Relaxed structures: Pmmn Cu3Sn(100) on P42/mnm TiO2(101)

1 cell of Cu3Sn(100) on 1 of TiO2(101), with [001] along [010]; the film is strained by +0.0% and −3.6% in the plane and +2.2% along its normal. The learned potential PET-MAD placed the film on the substrate, for up to three pairs of terminations. DFT then relaxed up to 6 Å on each side of the interface, with the rest of the substrate held and the rest of the film rigid, and the same atoms of each slab alone.

The interface (18 Cu, 32 O, 6 Sn and 16 Ti atoms), relaxed in r2SCAN+rVV10:
72
Lattice="4.5875 0 0 0 5.4581 0 0 0 46.08" pbc="T T F"
O 0.961 1.795 7.044
O 1.33 4.523 7.045
Ti 0.228 0.342 7.849
Ti 2.066 3.07 7.849
O 3.197 1.435 8.489
O 3.683 4.165 8.49
O 0.923 0.213 9.522
O 1.37 2.943 9.522
Ti 2.401 1.361 10.202
Ti 4.48 4.089 10.2
O 3.674 2.569 10.991
O 3.206 5.298 10.991
O 1.404 1.347 11.959
O 0.891 4.076 11.961
Ti 0 2.554 12.727
Ti 2.294 5.283 12.727
O 3.689 0.998 13.484
O 3.192 3.727 13.484
O 0.898 2.507 14.457
O 1.396 5.237 14.457
Ti 0 0.952 15.213
Ti 2.294 3.681 15.213
O 3.192 2.125 15.969
O 3.689 4.854 15.969
O 0.898 0.905 16.942
O 1.396 3.634 16.942
Ti 2.294 2.078 17.699
Ti 0 4.807 17.699
O 3.192 0.522 18.455
O 3.689 3.251 18.455
O 1.396 2.032 19.428
O 0.898 4.761 19.428
Ti 2.294 0.476 20.184
Ti 0 3.205 20.184
O 3.694 1.658 20.949
O 3.187 4.387 20.951
O 1.389 0.437 21.919
O 0.902 3.167 21.92
Ti 0.052 1.622 22.679
Ti 2.237 4.343 22.68
O 3.68 0.05 23.408
O 3.199 2.784 23.406
O 0.908 1.577 24.401
O 1.378 4.312 24.406
Ti 2.401 2.602 25.088
Ti 4.477 5.334 25.067
O 3.287 1.214 25.856
O 3.578 3.962 25.861
Cu 3.3 1.194 27.863
Sn 1.001 2.629 27.884
Cu 3.28 4.047 27.853
Cu 1.087 5.364 28.096
Cu 3.916 2.624 30.02
Sn 3.955 5.351 30.093
Cu 1.713 1.323 30.16
Cu 1.71 3.929 30.155
Cu 3.197 1.26 32.297
Cu 3.198 3.986 32.291
Cu 1.037 5.352 32.288
Sn 0.897 2.622 32.357
Cu 1.722 1.256 34.52
Cu 3.876 2.621 34.54
Cu 1.722 3.986 34.52
Sn 4 5.35 34.489
Cu 3.227 1.189 36.7
Sn 0.952 2.623 36.682
Cu 3.225 4.055 36.7
Cu 0.982 5.352 36.69
Cu 1.682 1.241 38.801
Cu 3.877 2.624 38.783
Cu 1.682 4.005 38.801
Sn 3.962 5.353 39.135

The strained slab of Pmmn Cu3Sn(100) alone (18 Cu and 6 Sn atoms), relaxed in r2SCAN+rVV10:
24
Lattice="4.5875 0 0 0 5.4581 0 0 0 25.6" pbc="T T F"
Sn 0.926 2.622 7.03
Cu 3.204 1.251 7.335
Cu 3.204 3.992 7.334
Cu 1.016 5.351 7.356
Cu 1.665 1.331 9.469
Cu 3.906 2.621 9.451
Cu 1.665 3.912 9.468
Sn 3.953 5.35 9.46
Cu 3.174 1.25 11.658
Sn 0.887 2.621 11.7
Cu 3.174 3.991 11.658
Cu 1.01 5.35 11.656
Cu 1.692 1.255 13.884
Cu 3.846 2.619 13.904
Cu 1.693 3.984 13.884
Sn 3.97 5.348 13.852
Sn 0.922 2.621 16.046
Cu 3.198 1.187 16.064
Cu 3.196 4.053 16.064
Cu 0.952 5.351 16.053
Cu 3.847 2.622 18.147
Cu 1.652 1.24 18.165
Cu 1.653 4.004 18.165
Sn 3.933 5.352 18.499
